Relaxed surfaces of Pd2Be (R-3m)

Miller indices refer to the conventional cell with roughly a = 2.8 Å, c = 17.1 Å. A slab's termination, or an adsorbate's site, needn't be the most stable one. Unless it was free, the lattice is the bulk crystal's, which may come from another functional.

A (0001) slab (3 Be and 6 Pd atoms), relaxed in r2SCAN:
9
Lattice="2.7684 0 0 -1.3842 2.3975 0 0 0 29.2212" pbc="T T F"
Pd 0 0 7.137
Be 0 1.598 8.801
Pd 1.384 0.799 10.508
Pd 0 1.598 12.92
Be 1.384 0.799 14.611
Pd 0 0 16.301
Pd 1.384 0.799 18.713
Be 0 0 20.42
Pd 0 1.598 22.084
